Relaxed point defects in Y3IrO6 (R-3)

Each is one defect in a periodic cell, named by the atoms that it adds and removes. Nearby atoms may have rearranged, and its site needn't be the most stable one. Unless it was free, the lattice is the bulk crystal's, which may come from another functional.

One interstitial Fe atom (FeIr6O36Y18, charge +1, atomic moments summing to 2.9 μB), loosely relaxed in r2SCAN:
61
Lattice="4.8345 -8.3737 0 -4.8345 -8.3737 0 0 0 -9.9957" pbc="T T T"
Ir 4.823 -8.38 -9.918
O -0.463 -9.454 -9.476
O -1.189 -12.486 -9.448
O 1.949 -11.405 -9.296
O 0.603 -1.709 -8.977
O 3.043 -8.179 -8.945
Y 0.87 -7.858 -8.554
Y 1.424 -3.748 -8.601
Y -2.375 -5.192 -8.503
Y -0.965 -14.373 -8.353
Ir 0.055 -11.163 -8.395
Y -2.309 -8.892 -8.418
O -3.917 -7.236 -8.385
Y 3.317 -10.224 -7.981
O -1.091 -6.985 -7.913
O 1.692 -5.837 -7.851
O -0.706 -3.944 -7.74
O -1.839 -10.93 -7.521
O 0.632 -12.913 -7.395
O 1.196 -9.735 -7.296
Ir -0.041 -5.619 -6.745
Fe -4.354 -7.827 -6.399
O -2.744 -8.726 -6.257
O -0.798 -14.843 -6.206
O 3.565 -9.989 -5.743
O 0.597 -7.268 -5.671
O -1.816 -5.399 -5.652
O 1.079 -4.201 -5.717
Y -2.241 -10.845 -5.374
Y 0.789 -13.42 -5.228
Y 1.457 -9.351 -5.137
Y 2.273 -5.931 -4.872
Y -1.531 -7.476 -4.826
Y -0.833 -3.512 -4.748
Ir 4.608 -8.722 -4.466
O -1.122 -12.587 -4.361
O 1.704 -11.506 -4.446
O -0.698 -9.52 -4.36
O 2.811 -7.889 -4.055
O 0.957 -1.949 -4.071
O -3.773 -7.049 -3.933
Ir 0.007 -11.175 -3.328
O -1.227 -6.972 -2.703
O 1.798 -5.814 -2.687
O -0.672 -3.763 -2.597
O 1.17 -9.735 -2.366
O 0.702 -12.808 -2.277
O -1.703 -10.858 -2.195
Y 2.468 -7.884 -1.856
Y -3.341 -6.534 -1.874
Y 0.921 -2.214 -1.857
Ir -0.03 -5.551 -1.675
Y -1.503 -12.97 -1.559
Y -0.784 -8.881 -1.579
Y 2.365 -11.508 -1.442
O 3.836 -9.6 -1.276
O -0.656 -15.006 -0.888
O -2.979 -8.576 -0.877
O 0.66 -7.291 -0.719
O -1.907 -5.293 -0.654
O 1.184 -4.132 -0.731
